Relaxed structures: F-43m CdS(110) on I4mm BaSrTi2O6(100) [perovskite (110)]

2 cells of CdS(110) on 1 of BaSrTi2O6(100), with [001] along [010]; the film is strained by −4.4% and −4.9% in the plane and +5.2% along its normal. The learned potential PET-MAD placed the film on the substrate, for up to three pairs of terminations. DFT then relaxed up to 6 Å on each side of the interface, with the rest of the substrate held and the rest of the film rigid, and the same atoms of each slab alone.

The interface (7 Ba, 22 Cd, 42 O, 22 S, 7 Sr and 14 Ti atoms), relaxed in r2SCAN+rVV10:
114
Lattice="5.5771 0 0 0 7.928 0 0 0 56" pbc="T T F"
O 1.207 2.054 6.893
O 4.337 5.779 6.892
Ba 5.574 7.88 7.815
O 2.77 7.865 7.938
Ti 2.512 1.963 8.053
O 2.804 3.895 8.052
Sr 5.548 3.917 8.064
Ti 3.041 5.895 8.061
O 1.213 5.858 9.247
O 4.341 1.905 9.268
O 1.497 1.866 9.542
O 4.062 5.955 9.548
Ti 5.515 1.982 10.777
Ba 2.774 3.931 10.818
O 5.566 3.871 10.774
Ti 0.052 5.98 10.775
O 0.016 7.843 10.785
Sr 2.796 7.917 10.81
O 1.398 1.908 12.18
O 4.179 1.908 12.18
O 1.391 5.872 12.188
O 4.186 5.872 12.188
Ti 2.788 1.984 13.578
O 2.788 3.88 13.578
Sr 0 3.954 13.578
Ti 2.788 5.948 13.578
O 2.788 7.844 13.578
Ba 0 7.895 13.578
O 1.398 1.908 14.976
O 4.179 1.908 14.976
O 1.391 5.872 14.969
O 4.186 5.872 14.969
Ti 0 1.984 16.367
O 0 3.88 16.367
Ba 2.788 3.931 16.367
Ti 0 5.948 16.367
O 0 7.844 16.367
Sr 2.788 7.918 16.367
O 1.398 1.908 17.758
O 4.179 1.908 17.758
O 1.391 5.872 17.765
O 4.186 5.872 17.765
Ti 2.788 1.984 19.155
O 2.788 3.88 19.155
Sr 0 3.954 19.155
Ti 2.788 5.948 19.155
O 2.788 7.844 19.155
Ba 0 7.895 19.155
O 4.159 1.918 20.519
O 4.168 5.858 20.512
O 1.385 1.911 20.587
O 1.379 5.875 20.582
Ba 2.784 3.925 21.906
O 5.54 7.847 21.921
Sr 2.8 7.902 21.91
Ti 0.037 1.968 21.963
O 5.548 3.869 22.002
Ti 0.034 5.982 21.964
O 4.037 1.833 23.224
O 4.035 5.964 23.223
O 1.22 1.846 23.439
O 1.217 5.941 23.444
O 2.589 3.9 24.598
Ti 2.935 1.959 24.676
Sr 0.086 3.913 24.716
Ti 2.933 5.866 24.676
O 2.791 7.864 24.887
Ba 0.01 7.877 24.976
O 4.208 2.205 25.888
O 4.202 5.602 25.888
S 1.405 2.005 27.07
S 1.397 5.794 27.069
Cd 3.181 3.904 27.213
Cd 2.783 7.861 27.382
Cd 0.26 1.956 29.29
Cd 0.262 5.835 29.293
S 4.346 7.859 29.296
S 4.291 3.896 29.435
S 1.505 1.874 31.484
S 1.507 5.909 31.486
Cd 3.091 7.856 31.483
Cd 2.975 3.89 31.562
Cd 0.267 1.908 33.676
S 4.312 3.891 33.675
Cd 0.267 5.872 33.676
S 4.312 7.855 33.675
S 1.524 1.909 35.856
Cd 3.055 3.89 35.856
S 1.524 5.873 35.856
Cd 3.055 7.854 35.856
Cd 0.267 1.908 38.037
S 4.312 3.891 38.036
Cd 0.267 5.872 38.037
S 4.312 7.855 38.036
S 1.524 1.909 40.217
Cd 3.055 3.89 40.218
S 1.524 5.873 40.217
Cd 3.055 7.854 40.218
Cd 0.267 1.908 42.398
S 4.312 3.891 42.397
Cd 0.267 5.872 42.398
S 4.312 7.855 42.397
Cd 3.005 3.897 44.523
Cd 3.005 7.861 44.523
S 1.474 1.917 44.613
S 1.474 5.881 44.613
S 4.319 3.91 46.665
S 4.319 7.874 46.665
Cd 0.272 1.927 46.875
Cd 0.272 5.891 46.875
Cd 2.618 3.912 48.435
Cd 2.618 7.876 48.435
S 1.369 1.93 49.121
S 1.369 5.894 49.121

The strained slab of F-43m CdS(110) alone (22 Cd and 22 S atoms), relaxed in r2SCAN+rVV10:
44
Lattice="5.5771 0 0 0 7.928 0 0 0 35.84" pbc="T T F"
S 1.377 1.901 6.836
S 1.377 5.865 6.836
Cd 2.628 3.884 7.516
Cd 2.627 7.848 7.516
Cd 0.28 1.9 9.083
Cd 0.28 5.863 9.082
S 4.326 3.881 9.289
S 4.327 7.845 9.289
S 1.483 1.896 11.343
S 1.483 5.859 11.343
Cd 3.014 3.877 11.432
Cd 3.014 7.84 11.432
Cd 0.275 1.893 13.559
S 4.321 3.876 13.558
Cd 0.275 5.857 13.559
S 4.321 7.84 13.558
S 1.532 1.894 15.739
Cd 3.064 3.875 15.739
S 1.532 5.858 15.739
Cd 3.064 7.839 15.739
Cd 0.275 1.893 17.92
S 4.321 3.876 17.919
Cd 0.275 5.857 17.92
S 4.321 7.84 17.919
S 1.532 1.894 20.1
Cd 3.064 3.875 20.101
S 1.532 5.858 20.1
Cd 3.064 7.839 20.101
Cd 0.275 1.893 22.281
S 4.321 3.876 22.28
Cd 0.275 5.857 22.281
S 4.321 7.84 22.28
Cd 3.014 3.883 24.406
Cd 3.014 7.847 24.406
S 1.482 1.902 24.496
S 1.482 5.866 24.496
S 4.328 3.895 26.548
S 4.328 7.859 26.548
Cd 0.281 1.912 26.758
Cd 0.281 5.876 26.758
Cd 2.627 3.897 28.318
Cd 2.627 7.861 28.318
S 1.378 1.915 29.004
S 1.378 5.879 29.004
